Relaxed structures from a DFT study of the reaction O-H* + SiMe3Cl + MeNH2 → O-SiMe3* + MeNH2·HCl (first ligand exchange) on α-cristobalite SiO2(101) with 4.9 single silanols per nm²

They can include metastable forms and reference structures, such as a clean host or a free molecule. Learned potentials proposed many of the starting structures, and made any amorphous part.

A slab (C4ClH30NO64Si33), relaxed in r2SCAN+rVV10 with the first 40 atoms held:
133
Lattice="12.8567 0 0 -2.0524 12.6918 0 0 0 27.5" pbc="T T F"
H 7.08 2.814 6
H 3.353 5.987 6
H -0.375 9.16 6
H 8.755 12.333 6
H 1.73 0.184 6.474
H 10.859 3.357 6.474
H 7.132 6.53 6.474
H 3.405 9.703 6.474
O 5.86 1.102 7.332
O 2.133 4.275 7.332
O 11.262 7.448 7.332
O 7.535 10.621 7.332
Si 6.589 2.542 7.355
Si 2.862 5.715 7.355
Si -0.866 8.888 7.355
Si 8.264 12.061 7.355
Si 2.254 0.295 7.843
O 9.267 0.518 7.773
Si 11.383 3.467 7.843
O 5.539 3.691 7.773
Si 7.656 6.64 7.843
O 1.812 6.864 7.773
Si 3.929 9.813 7.843
O 10.941 10.037 7.773
O 0 2.816 7.898
O 9.129 5.989 7.898
O 5.402 9.162 7.898
O 1.675 12.335 7.898
Si 5.232 0.017 8.345
O 2.383 1.84 8.29
Si 1.505 3.19 8.345
O 11.512 5.013 8.29
Si 10.634 6.363 8.345
O 7.785 8.186 8.29
Si 6.907 9.536 8.345
O 4.058 11.358 8.29
O 7.806 2.577 8.414
O 4.078 5.75 8.414
O 0.351 8.923 8.414
O 9.481 12.096 8.414
Si 10.777 11.238 8.849
Si 9.109 1.721 8.854
O 10.407 2.679 8.862
Si 5.377 4.893 8.856
O 6.681 5.847 8.863
Si 1.649 8.064 8.85
O 2.952 9.02 8.865
O -0.774 12.188 8.866
O 5.228 0.632 9.841
O 1.523 3.849 9.81
O 10.671 7.007 9.821
O 6.932 10.173 9.826
O 1.443 7.485 10.345
O 10.548 10.657 10.339
O 8.953 1.159 10.362
O 5.192 4.335 10.362
O 0.121 2.141 11.226
O 9.19 5.339 11.208
O 5.457 8.518 11.23
Si 4.587 0.426 11.312
Si 0.867 3.582 11.252
Si 9.986 6.749 11.25
Si 6.258 9.926 11.265
O 1.727 11.709 11.319
O -0.192 4.761 11.583
O 8.965 7.954 11.576
O 5.255 11.141 11.606
O 3.602 1.652 11.659
Si 9.424 1.382 11.899
Si 5.653 4.546 11.902
Si 1.914 7.675 11.88
Si 11.047 10.845 11.865
O 3.392 7.074 12.108
O -0.346 10.194 12.056
O 10.898 0.791 12.179
O 7.129 3.937 12.152
O 9.515 2.949 12.281
O 5.783 6.116 12.28
O 2.02 9.236 12.284
O -1.669 12.403 12.258
O 5.78 0.42 12.409
Si 12.463 1.123 12.386
O 2.028 3.65 12.362
Si 8.675 4.321 12.367
O 11.133 6.753 12.392
Si 4.927 7.481 12.364
O 7.416 9.92 12.397
Si 1.184 10.615 12.38
Si -0.404 5.879 12.735
Si 8.74 9.059 12.737
O 8.365 0.599 12.833
Si 3.326 2.78 12.81
O 0.87 6.873 12.823
O 10.002 10.067 12.834
Si 5.064 12.266 12.759
O 4.613 3.776 12.863
O -0.102 1.807 13.835
O 8.904 5.05 13.815
O 5.093 8.195 13.824
O 1.38 11.298 13.834
H 0.83 1.812 14.119
O 2.932 2.139 14.221
H 9.811 5.005 14.151
O -0.746 5.151 14.154
H 8.631 7.353 14.174
H 5.988 8.208 14.186
O 8.446 8.301 14.153
H 4.76 10.609 14.222
O 4.897 11.563 14.214
H -0.375 4.271 14.293
H -0.565 8.787 14.361
H 6.201 2.085 14.637
H 1.331 10.784 14.651
H 3.64 1.587 14.77
H -1.011 11.873 14.897
H 4.973 0.022 14.952
H 10.806 8.281 15.152
C -1.007 8.552 15.331
H 10.223 11.424 15.424
N 4.759 0.843 15.511
C 5.95 1.697 15.625
H -0.489 7.683 15.742
C -1.603 11.562 15.76
H 6.819 1.167 16.021
H 5.724 2.548 16.266
H 4.472 0.501 16.421
Si -0.944 9.992 16.494
H -1.588 12.377 16.487
Cl 1.112 10.34 16.872
H 10.075 9.405 18.005
C 11.144 9.595 18.136
H -1.264 8.704 18.578
H -1.6 10.421 18.839

A slab (C4ClH30NO64Si33), relaxed in r2SCAN+rVV10 with the first 40 atoms held:
133
Lattice="12.8567 0 0 -2.0524 12.6918 0 0 0 27.5" pbc="T T F"
H 7.08 2.814 6
H 3.353 5.987 6
H -0.375 9.16 6
H 8.755 12.333 6
H 1.73 0.184 6.474
H 10.859 3.357 6.474
H 7.132 6.53 6.474
H 3.405 9.703 6.474
O 5.86 1.102 7.332
O 2.133 4.275 7.332
O 11.262 7.448 7.332
O 7.535 10.621 7.332
Si 6.589 2.542 7.355
Si 2.862 5.715 7.355
Si -0.866 8.888 7.355
Si 8.264 12.061 7.355
Si 2.254 0.295 7.843
O 9.267 0.518 7.773
Si 11.383 3.467 7.843
O 5.539 3.691 7.773
Si 7.656 6.64 7.843
O 1.812 6.864 7.773
Si 3.929 9.813 7.843
O 10.941 10.037 7.773
O 0 2.816 7.898
O 9.129 5.989 7.898
O 5.402 9.162 7.898
O 1.675 12.335 7.898
Si 5.232 0.017 8.345
O 2.383 1.84 8.29
Si 1.505 3.19 8.345
O 11.512 5.013 8.29
Si 10.634 6.363 8.345
O 7.785 8.186 8.29
Si 6.907 9.536 8.345
O 4.058 11.358 8.29
O 7.806 2.577 8.414
O 4.078 5.75 8.414
O 0.351 8.923 8.414
O 9.481 12.096 8.414
Si 1.645 8.065 8.848
Si 9.106 1.718 8.854
O 10.406 2.676 8.863
Si 5.378 4.895 8.857
O 6.683 5.846 8.864
O 2.954 9.013 8.866
Si 10.783 11.239 8.85
O -0.775 12.198 8.862
O 5.257 0.646 9.83
O 1.537 3.834 9.821
O 10.625 7 9.83
O 6.958 10.159 9.827
O 8.923 1.134 10.349
O 1.385 7.492 10.334
O 10.617 10.662 10.35
O 5.188 4.362 10.373
O 0.048 2.175 11.207
O 5.473 8.51 11.243
O 1.754 11.658 11.238
Si 4.6 0.38 11.277
Si 0.853 3.579 11.254
O 9.199 5.345 11.287
Si 9.983 6.764 11.288
Si 6.268 9.924 11.26
O 5.25 11.14 11.543
O 3.589 1.594 11.62
O -0.159 4.788 11.59
O 8.969 7.966 11.663
Si 9.38 1.333 11.891
Si 5.638 4.556 11.919
Si 1.912 7.665 11.852
Si 11.09 10.896 11.882
O 3.383 7.023 11.972
O 10.863 0.752 12.155
O 7.108 3.941 12.166
O -0.308 10.269 12.164
O -1.646 12.466 12.236
O 9.468 2.903 12.265
O 2.063 9.223 12.258
O 5.748 0.367 12.412
Si 12.413 1.139 12.36
O 2.004 3.569 12.39
Si 8.661 4.293 12.401
O 5.742 6.11 12.362
O 11.164 6.779 12.393
Si 4.885 7.479 12.354
O 7.415 9.939 12.403
Si 1.251 10.617 12.383
Si -0.386 5.9 12.748
O 8.344 0.526 12.833
Si 3.336 2.724 12.752
O 4.59 3.74 12.844
O 0.895 6.884 12.84
Si 8.769 9.128 12.777
O 10.011 10.156 12.827
Si 5.026 12.194 12.766
O -0.194 1.832 13.816
O 5 8.162 13.824
O 1.514 11.283 13.846
O 8.864 4.928 13.889
H 4.753 9.094 13.901
H 0.717 1.788 14.141
O 4.757 11.393 14.131
O 2.983 2.017 14.177
H 9.779 5.079 14.164
O -0.743 5.162 14.155
H 2.429 11.247 14.161
H -0.402 4.27 14.286
O 8.623 8.521 14.278
H 3.413 1.179 14.376
H 8.174 7.675 14.364
H 6.782 2.698 14.573
H 5.56 11.111 14.812
H 9.992 2.526 14.889
H 9.699 0.804 15.07
H 6.458 1.057 15.152
H 7.303 10.141 15.314
C 6.667 2.082 15.467
C 9.764 1.745 15.619
N 6.548 10.647 15.772
H 5.8 2.45 16.02
H 6.951 11.453 16.241
H 10.605 1.683 16.312
H 5.504 8.897 16.265
Si 8.192 2.144 16.524
H 8.408 4.571 16.717
C 5.898 9.778 16.768
H 5.073 10.323 17.224
C 8.334 3.753 17.439
H 6.583 9.458 17.556
Cl 7.973 0.625 17.965
H 9.22 3.776 18.076
H 7.458 3.931 18.065

A slab (C4ClH30NO64Si33), relaxed in r2SCAN+rVV10 with the first 40 atoms held:
133
Lattice="12.8567 0 0 -2.0524 12.6918 0 0 0 27.5" pbc="T T F"
H 7.08 2.814 6
H 3.353 5.987 6
H -0.375 9.16 6
H 8.755 12.333 6
H 1.73 0.184 6.474
H 10.859 3.357 6.474
H 7.132 6.53 6.474
H 3.405 9.703 6.474
O 5.86 1.102 7.332
O 2.133 4.275 7.332
O 11.262 7.448 7.332
O 7.535 10.621 7.332
Si 6.589 2.542 7.355
Si 2.862 5.715 7.355
Si -0.866 8.888 7.355
Si 8.264 12.061 7.355
Si 2.254 0.295 7.843
O 9.267 0.518 7.773
Si 11.383 3.467 7.843
O 5.539 3.691 7.773
Si 7.656 6.64 7.843
O 1.812 6.864 7.773
Si 3.929 9.813 7.843
O 10.941 10.037 7.773
O 0 2.816 7.898
O 9.129 5.989 7.898
O 5.402 9.162 7.898
O 1.675 12.335 7.898
Si 5.232 0.017 8.345
O 2.383 1.84 8.29
Si 1.505 3.19 8.345
O 11.512 5.013 8.29
Si 10.634 6.363 8.345
O 7.785 8.186 8.29
Si 6.907 9.536 8.345
O 4.058 11.358 8.29
O 7.806 2.577 8.414
O 4.078 5.75 8.414
O 0.351 8.923 8.414
O 9.481 12.096 8.414
Si 10.775 11.238 8.848
Si 9.106 1.72 8.852
O 10.408 2.676 8.863
Si 5.377 4.892 8.858
O 6.681 5.845 8.864
Si 1.65 8.07 8.861
O 2.958 9.015 8.862
O -0.775 12.188 8.865
O 5.285 0.628 9.835
O 1.525 3.82 9.83
O 10.664 6.998 9.825
O 6.943 10.163 9.827
O 10.516 10.667 10.336
O 8.917 1.157 10.353
O 5.177 4.336 10.365
O 1.45 7.558 10.384
O 0.062 2.141 11.23
O 9.185 5.322 11.213
O 5.478 8.483 11.23
O 1.742 11.637 11.199
Si 4.595 0.35 11.265
Si 0.86 3.553 11.271
Si 9.978 6.734 11.253
Si 6.258 9.906 11.256
O 3.583 1.576 11.56
O -0.152 4.763 11.617
O 8.954 7.938 11.583
O 5.242 11.115 11.575
Si 9.372 1.362 11.893
Si 5.622 4.517 11.913
Si 1.889 7.752 11.936
Si 11.028 10.85 11.859
O -0.363 10.216 12.01
O 10.843 0.753 12.15
O 7.109 3.94 12.154
O 3.368 7.151 12.168
O 9.481 2.925 12.288
O 5.706 6.079 12.331
O -1.707 12.408 12.269
O 5.731 0.347 12.422
Si 12.395 1.11 12.374
O 2.018 3.538 12.4
Si 8.658 4.309 12.372
O 11.126 6.741 12.393
Si 4.921 7.486 12.389
O 1.975 9.293 12.416
O 7.405 9.916 12.399
Si 1.142 10.691 12.39
Si 3.339 2.659 12.739
Si 8.729 9.052 12.735
O 8.312 0.575 12.821
O 4.59 3.686 12.843
Si -0.401 5.89 12.755
O 0.853 6.902 12.847
O 9.993 10.057 12.829
Si 5.032 12.215 12.751
O -0.225 1.804 13.833
O 8.894 5.036 13.818
O 5.163 8.226 13.832
O 1.215 11.533 13.75
H 3.191 0.892 14.073
O 3.032 1.852 14.12
H 5.013 10.476 14.11
H 0.67 1.721 14.189
H 9.797 4.981 14.161
O -0.75 5.163 14.173
H 8.686 7.378 14.222
H 6.064 8.164 14.177
O 8.422 8.305 14.154
O 4.894 11.433 14.171
H -0.41 4.269 14.299
H -1.368 8.608 14.465
H 1.714 11.223 14.658
H 0.259 9.028 14.985
H 10.376 11.612 15.083
C -0.721 8.704 15.341
H -0.752 11.917 15.254
H 3.312 10.647 15.742
H 5.147 0.321 15.801
H -0.606 7.717 15.794
C -1.652 11.616 15.796
N 2.398 11.042 15.927
H 9.071 9.189 16.529
Si -1.449 9.925 16.536
C 2.546 12.387 16.504
H 1.905 10.436 16.576
H -1.871 12.36 16.564
H 3.609 0.128 16.656
C 9.833 9.31 17.303
H 3.075 12.381 17.46
H 9.982 8.344 17.789
H 9.459 10.012 18.05
Cl -0.059 10.112 18.108

A slab (C4ClH30NO64Si33), relaxed in r2SCAN+rVV10 with the first 40 atoms held:
133
Lattice="12.8567 0 0 -2.0524 12.6918 0 0 0 27.5" pbc="T T F"
H 7.08 2.814 6
H 3.353 5.987 6
H -0.375 9.16 6
H 8.755 12.333 6
H 1.73 0.184 6.474
H 10.859 3.357 6.474
H 7.132 6.53 6.474
H 3.405 9.703 6.474
O 5.86 1.102 7.332
O 2.133 4.275 7.332
O 11.262 7.448 7.332
O 7.535 10.621 7.332
Si 6.589 2.542 7.355
Si 2.862 5.715 7.355
Si -0.866 8.888 7.355
Si 8.264 12.061 7.355
Si 2.254 0.294 7.843
O 9.266 0.518 7.774
Si 11.383 3.467 7.843
O 5.539 3.691 7.774
Si 7.656 6.64 7.843
O 1.812 6.864 7.774
Si 3.929 9.813 7.843
O 10.942 10.037 7.774
O 0 2.816 7.898
O 9.129 5.989 7.898
O 5.402 9.162 7.898
O 1.675 12.335 7.898
Si 5.232 0.017 8.345
O 2.383 1.84 8.29
Si 1.505 3.19 8.345
O 11.512 5.013 8.29
Si 10.634 6.363 8.345
O 7.785 8.186 8.29
Si 6.907 9.536 8.345
O 4.058 11.358 8.29
O 7.806 2.577 8.414
O 4.078 5.75 8.414
O 0.351 8.923 8.414
O 9.48 12.096 8.414
Si 10.777 11.238 8.849
Si 9.109 1.721 8.854
O 10.408 2.679 8.863
Si 5.377 4.893 8.857
O 6.68 5.848 8.863
Si 1.649 8.064 8.851
O 2.952 9.02 8.865
O -0.774 12.188 8.866
O 5.229 0.632 9.841
O 1.524 3.849 9.81
O 10.671 7.007 9.821
O 6.933 10.174 9.826
O 1.443 7.485 10.345
O 10.546 10.657 10.339
O 8.954 1.159 10.363
O 5.192 4.336 10.363
O 0.123 2.14 11.227
O 9.191 5.338 11.208
O 5.458 8.518 11.229
Si 4.588 0.427 11.311
Si 0.868 3.581 11.253
Si 9.987 6.748 11.25
Si 6.259 9.926 11.265
O 1.726 11.71 11.319
O -0.191 4.76 11.583
O 8.965 7.953 11.577
O 5.255 11.141 11.607
O 3.603 1.654 11.657
Si 9.425 1.382 11.9
Si 5.654 4.546 11.903
Si 1.914 7.676 11.881
Si 11.046 10.844 11.865
O 3.392 7.076 12.109
O -0.347 10.193 12.052
O 10.899 0.792 12.181
O 7.13 3.937 12.152
O 9.515 2.949 12.282
O 5.783 6.116 12.281
O 2.02 9.237 12.284
O -1.668 12.401 12.26
O 5.781 0.42 12.409
Si 12.465 1.122 12.387
O 2.029 3.65 12.362
Si 8.676 4.321 12.367
O 11.134 6.752 12.392
Si 4.928 7.482 12.365
O 7.417 9.92 12.397
Si 1.183 10.616 12.378
Si -0.403 5.878 12.736
Si 8.74 9.058 12.738
O 8.365 0.598 12.833
Si 3.327 2.779 12.809
O 0.87 6.873 12.823
O 10.004 10.066 12.835
Si 5.064 12.266 12.759
O 4.614 3.776 12.864
O -0.099 1.805 13.836
O 8.905 5.05 13.815
O 5.095 8.196 13.824
O 1.374 11.299 13.832
H 0.833 1.811 14.119
O 2.933 2.136 14.219
H 9.812 5.005 14.151
O -0.744 5.15 14.154
H 8.63 7.351 14.174
H 5.99 8.209 14.186
O 8.445 8.3 14.153
H 4.762 10.61 14.223
O 4.895 11.564 14.215
H -0.374 4.27 14.292
H -0.59 8.78 14.356
H 6.21 2.072 14.64
H 1.331 10.782 14.649
H 3.64 1.581 14.767
H -1.04 11.84 14.908
H 4.982 0.019 14.965
H 10.806 8.254 15.179
C -1.005 8.532 15.335
N 4.757 0.844 15.514
H 10.212 11.399 15.495
C 5.941 1.706 15.631
H -0.47 7.664 15.724
C -1.602 11.535 15.793
H 6.806 1.192 16.057
H 5.697 2.571 16.247
H 4.462 0.51 16.424
Si -0.925 9.964 16.507
H -1.558 12.353 16.516
Cl 1.136 10.315 16.856
H 10.125 9.367 18.052
C 11.196 9.553 18.16
H -1.204 8.657 18.583
H -1.53 10.371 18.87

A slab (H16O64Si32), relaxed in r2SCAN+rVV10 with the first 40 atoms held:
112
Lattice="12.8567 0 0 -2.0524 12.6918 0 0 0 27.5" pbc="T T F"
H 7.08 2.814 6
H 3.353 5.987 6
H -0.375 9.16 6
H 8.755 12.333 6
H 1.73 0.184 6.474
H 10.859 3.357 6.474
H 7.132 6.53 6.474
H 3.405 9.703 6.474
O 5.86 1.102 7.332
O 2.133 4.275 7.332
O 11.262 7.448 7.332
O 7.535 10.621 7.332
Si 6.589 2.542 7.355
Si 2.862 5.715 7.355
Si -0.866 8.888 7.355
Si 8.264 12.061 7.355
Si 2.254 0.294 7.843
O 9.266 0.518 7.774
Si 11.383 3.467 7.843
O 5.539 3.691 7.774
Si 7.656 6.64 7.843
O 1.812 6.864 7.774
Si 3.929 9.813 7.843
O 10.942 10.037 7.774
O 0 2.816 7.898
O 9.129 5.989 7.898
O 5.402 9.162 7.898
O 1.675 12.335 7.898
Si 5.232 0.017 8.345
O 2.383 1.84 8.29
Si 1.505 3.19 8.345
O 11.512 5.013 8.29
Si 10.634 6.363 8.345
O 7.785 8.186 8.29
Si 6.907 9.536 8.345
O 4.058 11.358 8.29
O 7.806 2.577 8.414
O 4.078 5.75 8.414
O 0.351 8.923 8.414
O 9.48 12.096 8.414
Si 10.774 11.237 8.849
Si 9.108 1.72 8.853
O 10.408 2.677 8.863
Si 5.378 4.893 8.854
O 6.68 5.847 8.863
Si 1.649 8.066 8.855
O 2.952 9.02 8.864
O -0.774 12.187 8.866
O 5.253 0.621 9.843
O 1.533 3.828 9.825
O 10.669 7.01 9.819
O 6.928 10.179 9.822
O 10.528 10.661 10.337
O 8.931 1.157 10.355
O 5.192 4.33 10.358
O 1.45 7.505 10.358
O 0.123 2.123 11.237
O 9.211 5.33 11.206
O 5.465 8.521 11.233
Si 4.616 0.396 11.307
Si 0.874 3.558 11.268
Si 9.992 6.748 11.253
Si 6.261 9.934 11.266
O 1.738 11.692 11.317
O 3.618 1.626 11.628
O -0.167 4.746 11.608
O 8.966 7.944 11.589
O 5.254 11.145 11.612
Si 9.412 1.37 11.889
Si 5.673 4.547 11.892
Si 1.919 7.685 11.898
Si 11.037 10.83 11.861
O -0.351 10.179 12.007
O 10.885 0.757 12.13
O 7.145 3.936 12.131
O 3.4 7.091 12.121
O 9.531 2.936 12.267
O 5.785 6.113 12.271
O 2.012 9.241 12.334
O -1.67 12.386 12.27
O 5.774 0.399 12.432
Si 12.439 1.094 12.376
O 2.034 3.597 12.394
Si 8.693 4.31 12.362
O 11.15 6.755 12.383
Si 4.941 7.486 12.37
O 7.426 9.931 12.387
Si 1.16 10.614 12.373
Si -0.396 5.879 12.745
Si 8.735 9.055 12.747
O 8.357 0.603 12.834
Si 3.367 2.756 12.761
O 4.626 3.766 12.847
O 0.882 6.867 12.835
O 10.013 10.045 12.838
Si 5.069 12.254 12.786
O -0.181 1.779 13.837
O 8.917 5.029 13.811
O 5.123 8.187 13.831
O 1.282 11.335 13.829
H 0.727 1.744 14.169
O 3.016 2.056 14.189
H 9.816 4.972 14.166
O -0.755 5.168 14.166
H 8.682 7.396 14.249
H 6.023 8.201 14.184
O 8.395 8.313 14.155
H 4.795 10.592 14.247
O 4.94 11.544 14.231
H -0.381 4.297 14.334
H 3.51 1.264 14.427
H 1.179 10.788 14.611

A slab (C3H24O64Si33), relaxed in r2SCAN+rVV10 with the first 40 atoms held:
124
Lattice="12.8567 0 0 -2.0524 12.6918 0 0 0 27.5" pbc="T T F"
H 7.08 2.814 6
H 3.353 5.987 6
H -0.375 9.16 6
H 8.755 12.333 6
H 1.73 0.184 6.474
H 10.859 3.357 6.474
H 7.132 6.53 6.474
H 3.405 9.703 6.474
O 5.86 1.102 7.332
O 2.133 4.275 7.332
O 11.262 7.448 7.332
O 7.535 10.621 7.332
Si 6.589 2.542 7.355
Si 2.862 5.715 7.355
Si -0.866 8.888 7.355
Si 8.264 12.061 7.355
Si 2.254 0.295 7.843
O 9.267 0.518 7.773
Si 11.383 3.467 7.843
O 5.539 3.691 7.773
Si 7.656 6.64 7.843
O 1.812 6.864 7.773
Si 3.929 9.813 7.843
O 10.941 10.037 7.773
O 0 2.816 7.898
O 9.129 5.989 7.898
O 5.402 9.162 7.898
O 1.675 12.335 7.898
Si 5.232 0.017 8.345
O 2.383 1.84 8.29
Si 1.505 3.19 8.345
O 11.512 5.013 8.29
Si 10.634 6.363 8.345
O 7.785 8.186 8.29
Si 6.907 9.536 8.345
O 4.058 11.358 8.29
O 7.806 2.577 8.414
O 4.078 5.75 8.414
O 0.351 8.923 8.414
O 9.481 12.096 8.414
Si 10.775 11.238 8.847
Si 9.108 1.72 8.852
O 10.408 2.678 8.862
Si 5.379 4.893 8.854
O 6.681 5.848 8.863
Si 1.649 8.066 8.853
O 2.953 9.019 8.865
O -0.773 12.187 8.866
O 5.251 0.616 9.845
O 1.531 3.831 9.824
O 10.67 7.012 9.819
O 6.924 10.176 9.825
O 10.521 10.663 10.334
O 8.943 1.15 10.354
O 5.196 4.328 10.358
O 1.449 7.498 10.354
O 0.143 2.114 11.24
O 9.217 5.332 11.21
O 5.478 8.517 11.25
Si 4.622 0.384 11.312
Si 0.88 3.555 11.268
Si 9.999 6.748 11.255
Si 6.269 9.932 11.275
O 1.765 11.672 11.334
O 3.616 1.609 11.635
O -0.17 4.732 11.616
O 8.974 7.943 11.598
O 5.26 11.141 11.628
Si 9.431 1.368 11.884
Si 5.683 4.539 11.89
Si 1.928 7.676 11.89
Si 11.052 10.824 11.85
O -0.339 10.167 11.97
O 10.902 0.753 12.132
O 7.157 3.928 12.126
O 3.408 7.073 12.102
O 9.548 2.935 12.257
O 5.794 6.104 12.276
O 2.023 9.227 12.33
O -1.65 12.377 12.272
O 5.787 0.406 12.432
Si 12.458 1.085 12.378
O 2.048 3.602 12.387
Si 8.704 4.305 12.361
O 11.161 6.754 12.382
Si 4.943 7.473 12.374
O 7.44 9.934 12.389
Si 1.163 10.598 12.387
Si -0.39 5.873 12.745
O 8.375 0.606 12.832
Si 3.373 2.752 12.756
O 4.639 3.751 12.844
O 0.897 6.85 12.828
Si 8.748 9.059 12.751
O 10.028 10.048 12.835
Si 5.082 12.265 12.79
O -0.156 1.765 13.841
O 8.927 5.011 13.815
O 5.095 8.161 13.844
O 1.226 11.243 13.861
H 0.76 1.758 14.154
O 3.01 2.061 14.188
H 9.828 4.961 14.165
O -0.75 5.176 14.173
H 5.99 8.204 14.206
O 8.418 8.332 14.169
O 4.965 11.579 14.249
H 8.722 7.424 14.28
H 4.707 10.653 14.288
H 3.487 1.258 14.42
H -0.371 4.309 14.352
H 0.13 8.436 14.738
H -1.233 9.555 14.864
C -0.282 9.266 15.317
Si 0.915 10.687 15.408
H 2.978 9.341 15.568
H -0.727 12.485 15.826
C 2.529 10.149 16.153
H 3.241 10.976 16.198
H -0.493 8.89 16.322
C 0.169 12.119 16.334
H 2.916 0.264 16.449
H 2.385 9.774 17.169
H -0.128 11.81 17.338

A slab (C3H24O64Si33), relaxed in r2SCAN+rVV10 with the first 40 atoms held:
124
Lattice="12.8567 0 0 -2.0524 12.6918 0 0 0 27.5" pbc="T T F"
H 7.08 2.814 6
H 3.353 5.987 6
H -0.375 9.16 6
H 8.755 12.333 6
H 1.73 0.184 6.474
H 10.859 3.357 6.474
H 7.132 6.53 6.474
H 3.405 9.703 6.474
O 5.86 1.102 7.332
O 2.133 4.275 7.332
O 11.262 7.448 7.332
O 7.535 10.621 7.332
Si 6.589 2.542 7.355
Si 2.862 5.715 7.355
Si -0.866 8.888 7.355
Si 8.264 12.061 7.355
Si 2.254 0.295 7.843
O 9.267 0.518 7.773
Si 11.383 3.467 7.843
O 5.539 3.691 7.773
Si 7.656 6.64 7.843
O 1.812 6.864 7.773
Si 3.929 9.813 7.843
O 10.941 10.037 7.773
O 0 2.816 7.898
O 9.129 5.989 7.898
O 5.402 9.162 7.898
O 1.675 12.335 7.898
Si 5.232 0.017 8.345
O 2.383 1.84 8.29
Si 1.505 3.19 8.345
O 11.512 5.013 8.29
Si 10.634 6.363 8.345
O 7.785 8.186 8.29
Si 6.907 9.536 8.345
O 4.058 11.358 8.29
O 7.806 2.577 8.414
O 4.078 5.75 8.414
O 0.351 8.923 8.414
O 9.481 12.096 8.414
Si 10.774 11.238 8.848
Si 9.107 1.72 8.851
O 10.409 2.675 8.863
Si 5.38 4.894 8.852
O 6.681 5.849 8.863
Si 1.649 8.065 8.853
O 2.952 9.02 8.865
O -0.773 12.186 8.867
O 5.252 0.612 9.847
O 1.536 3.82 9.83
O 10.675 7.012 9.818
O 6.929 10.18 9.823
O 1.451 7.49 10.35
O 10.518 10.667 10.336
O 8.92 1.154 10.351
O 5.202 4.328 10.355
O 0.141 2.103 11.24
O 9.236 5.32 11.208
O 5.484 8.518 11.241
Si 4.625 0.384 11.316
Si 0.887 3.541 11.276
Si 10.01 6.741 11.256
Si 6.276 9.931 11.273
O 1.766 11.672 11.342
O 3.627 1.614 11.64
O -0.161 4.72 11.624
O 8.979 7.931 11.602
O 5.267 11.138 11.631
Si 9.423 1.36 11.877
Si 5.695 4.544 11.884
Si 1.936 7.67 11.884
Si 11.052 10.819 11.853
O -0.338 10.163 11.964
O 10.893 0.731 12.089
O 7.167 3.929 12.121
O 3.418 7.071 12.093
O 9.553 2.924 12.263
O 5.811 6.11 12.266
O 2.028 9.224 12.314
O -1.657 12.37 12.289
O 5.79 0.402 12.436
Si 12.44 1.074 12.368
O 2.046 3.577 12.404
Si 8.715 4.298 12.36
O 11.175 6.751 12.38
Si 4.952 7.474 12.366
O 7.449 9.927 12.387
Si 1.165 10.59 12.387
Si -0.378 5.868 12.748
O 8.377 0.6 12.838
Si 3.39 2.754 12.766
O 4.647 3.767 12.837
O 0.911 6.84 12.824
Si 8.752 9.048 12.754
O 10.036 10.032 12.841
Si 5.084 12.257 12.795
O -0.222 1.762 13.833
O 8.936 5.01 13.813
O 5.107 8.163 13.835
O 1.223 11.218 13.866
H 0.644 1.641 14.242
O 3.083 2.07 14.212
H 9.837 4.963 14.163
O -0.74 5.174 14.178
H 6.004 8.2 14.193
O 8.418 8.318 14.169
H -0.371 4.301 14.347
H 8.702 7.402 14.267
H 4.715 10.638 14.284
O 4.96 11.568 14.252
H 3.664 1.35 14.475
H -0.866 9.014 14.635
H 0.709 8.322 15.042
H -1.431 12.004 15.231
C -0.028 9.071 15.335
Si 0.708 10.779 15.392
H 1.877 0.346 15.935
C -0.577 12.021 15.913
H 2.912 10.049 16.223
H -0.406 8.793 16.322
H 2.725 11.788 16.419
C 2.202 10.833 16.495
H -0.952 11.796 16.914
H 1.928 10.681 17.541
